Relaxed surfaces of Al3Ti7B20 (P6/mmm)

Miller indices refer to the conventional cell with roughly a = 3.0 Å, c = 32.6 Å. A slab's termination, or an adsorbate's site, needn't be the most stable one. Unless it was free, the lattice is the bulk crystal's, which may come from another functional.

A (0001) slab with Al beyond the crystal's formula (4 Al, 20 B and 7 Ti atoms), relaxed in r2SCAN:
31
Lattice="3.0056 0 0 -1.5028 2.6029 0 0 0 47.3473" pbc="T T F"
Al 0 0 7.325
B 1.503 0.868 8.991
B 0 1.735 8.991
Ti 0 0 10.655
B 1.503 0.868 12.25
B 0 1.735 12.25
Ti 0 0 13.837
B 1.503 0.868 15.53
B 0 1.735 15.53
Al 0 0 17.154
B 1.503 0.868 18.775
B 0 1.735 18.775
Ti 0 0 20.462
B 1.503 0.868 22.059
B 0 1.735 22.059
Ti 0 0 23.674
B 1.503 0.868 25.288
B 0 1.735 25.288
Ti 0 0 26.885
B 1.503 0.868 28.572
B 0 1.735 28.572
Al 0 0 30.194
B 1.503 0.868 31.818
B 0 1.735 31.818
Ti 0 0 33.51
B 1.503 0.868 35.097
B 0 1.735 35.097
Ti 0 0 36.692
B 1.503 0.868 38.356
B 0 1.735 38.356
Al 0 0 40.022

A (0001) slab with Al2B8Ti3 beyond the crystal's formula (5 Al, 28 B and 10 Ti atoms), relaxed in r2SCAN:
43
Lattice="3.0056 0 0 -1.5028 2.6029 0 0 0 60.3915" pbc="T T F"
Al 0 0 7.33
B 1.503 0.868 8.996
B 0 1.735 8.996
Ti 0 0 10.657
B 1.503 0.868 12.265
B 0 1.735 12.265
Ti 0 0 13.878
B 1.503 0.868 15.491
B 0 1.735 15.491
Ti 0 0 17.088
B 1.503 0.868 18.775
B 0 1.735 18.775
Al 0 0 20.399
B 1.503 0.868 22.019
B 0 1.735 22.019
Ti 0 0 23.711
B 1.503 0.868 25.296
B 0 1.735 25.296
Ti 0 0 26.882
B 1.503 0.868 28.574
B 0 1.735 28.574
Al 0 0 30.196
B 1.503 0.868 31.818
B 0 1.735 31.818
Ti 0 0 33.51
B 1.503 0.868 35.095
B 0 1.735 35.095
Ti 0 0 36.68
B 1.503 0.868 38.372
B 0 1.735 38.372
Al 0 0 39.993
B 1.503 0.868 41.617
B 0 1.735 41.617
Ti 0 0 43.303
B 1.503 0.868 44.9
B 0 1.735 44.9
Ti 0 0 46.514
B 1.503 0.868 48.127
B 0 1.735 48.127
Ti 0 0 49.734
B 1.503 0.868 51.396
B 0 1.735 51.396
Al 0 0 53.061

A (0001) slab with Al3B12Ti4 beyond the crystal's formula (6 Al, 32 B and 11 Ti atoms), relaxed in r2SCAN:
49
Lattice="3.0056 0 0 -1.5028 2.6029 0 0 0 66.9503" pbc="T T F"
Al 0 0 7.331
B 1.503 0.868 8.997
B 0 1.735 8.997
Ti 0 0 10.663
B 1.503 0.868 12.257
B 0 1.735 12.257
Ti 0 0 13.844
B 1.503 0.868 15.537
B 0 1.735 15.537
Al 0 0 17.16
B 1.503 0.868 18.779
B 0 1.735 18.779
Ti 0 0 20.472
B 1.503 0.868 22.057
B 0 1.735 22.057
Ti 0 0 23.641
B 1.503 0.868 25.334
B 0 1.735 25.334
Al 0 0 26.956
B 1.503 0.868 28.578
B 0 1.735 28.578
Ti 0 0 30.264
B 1.503 0.868 31.861
B 0 1.735 31.861
Ti 0 0 33.475
B 1.503 0.868 35.089
B 0 1.735 35.089
Ti 0 0 36.686
B 1.503 0.868 38.373
B 0 1.735 38.373
Al 0 0 39.995
B 1.503 0.868 41.617
B 0 1.735 41.617
Ti 0 0 43.309
B 1.503 0.868 44.894
B 0 1.735 44.894
Ti 0 0 46.479
B 1.503 0.868 48.171
B 0 1.735 48.171
Al 0 0 49.79
B 1.503 0.868 51.414
B 0 1.735 51.414
Ti 0 0 53.107
B 1.503 0.868 54.693
B 0 1.735 54.693
Ti 0 0 56.287
B 1.503 0.868 57.953
B 0 1.735 57.953
Al 0 0 59.619

A (0001) slab (6 Al, 40 B and 14 Ti atoms), relaxed in r2SCAN:
60
Lattice="3.0056 0 0 0 5.2059 0 0 0 47.3473" pbc="T T F"
Al 0 0 7.541
B 0 1.733 9.005
B 0 3.473 9.005
B 1.503 0.874 9.063
B 1.503 4.332 9.063
Ti 1.503 2.603 10.6
Ti 0 0 10.657
B 1.503 0.87 12.248
B 0 1.737 12.246
B 0 3.469 12.246
B 1.503 4.336 12.248
Ti 0 0 13.845
Ti 1.503 2.603 13.842
B 1.503 0.868 15.531
B 0 1.736 15.531
B 0 3.47 15.531
B 1.503 4.338 15.531
Al 0 0 17.154
Al 1.503 2.603 17.153
B 1.503 0.868 18.778
B 0 1.735 18.778
B 0 3.471 18.778
B 1.503 4.338 18.778
Ti 0 0 20.463
Ti 1.503 2.603 20.464
B 1.503 0.868 22.06
B 0 1.735 22.06
B 0 3.471 22.06
B 1.503 4.338 22.06
Ti 0 0 23.673
Ti 1.503 2.603 23.674
B 1.503 0.868 25.288
B 0 1.735 25.288
B 0 3.471 25.288
B 1.503 4.338 25.288
Ti 0 0 26.883
Ti 1.503 2.603 26.884
B 1.503 0.868 28.57
B 0 1.735 28.569
B 0 3.471 28.569
B 1.503 4.338 28.57
Al 0 0 30.194
Al 1.503 2.603 30.194
B 1.503 0.867 31.816
B 0 1.735 31.817
B 0 3.471 31.817
B 1.503 4.338 31.816
Ti 0 0 33.505
Ti 1.503 2.603 33.502
B 1.503 0.866 35.101
B 0 1.733 35.1
B 0 3.473 35.1
B 1.503 4.34 35.101
Ti 0 0 36.747
Ti 1.503 2.603 36.69
B 1.503 0.87 38.342
B 0 1.729 38.285
B 0 3.477 38.285
B 1.503 4.336 38.342
Al 1.503 2.603 39.807

A (0001) slab with Al2B12Ti3 beyond the crystal's formula (5 Al, 32 B and 10 Ti atoms), relaxed in r2SCAN:
47
Lattice="3.0056 0 0 -1.5028 2.6029 0 0 0 63.6367" pbc="T T F"
B 1.503 0.868 7.434
B 0 1.735 7.434
Al 0 0 8.896
B 1.503 0.868 10.628
B 0 1.735 10.628
Ti 0 0 12.281
B 1.503 0.868 13.887
B 0 1.735 13.887
Ti 0 0 15.5
B 1.503 0.868 17.114
B 0 1.735 17.114
Ti 0 0 18.712
B 1.503 0.868 20.398
B 0 1.735 20.398
Al 0 0 22.021
B 1.503 0.868 23.642
B 0 1.735 23.642
Ti 0 0 25.334
B 1.503 0.868 26.919
B 0 1.735 26.919
Ti 0 0 28.504
B 1.503 0.868 30.197
B 0 1.735 30.197
Al 0 0 31.818
B 1.503 0.868 33.44
B 0 1.735 33.44
Ti 0 0 35.132
B 1.503 0.868 36.717
B 0 1.735 36.717
Ti 0 0 38.302
B 1.503 0.868 39.994
B 0 1.735 39.994
Al 0 0 41.616
B 1.503 0.868 43.239
B 0 1.735 43.239
Ti 0 0 44.925
B 1.503 0.868 46.523
B 0 1.735 46.523
Ti 0 0 48.137
B 1.503 0.868 49.75
B 0 1.735 49.75
Ti 0 0 51.356
B 1.503 0.868 53.009
B 0 1.735 53.009
Al 0 0 54.741
B 1.503 0.868 56.203
B 0 1.735 56.203
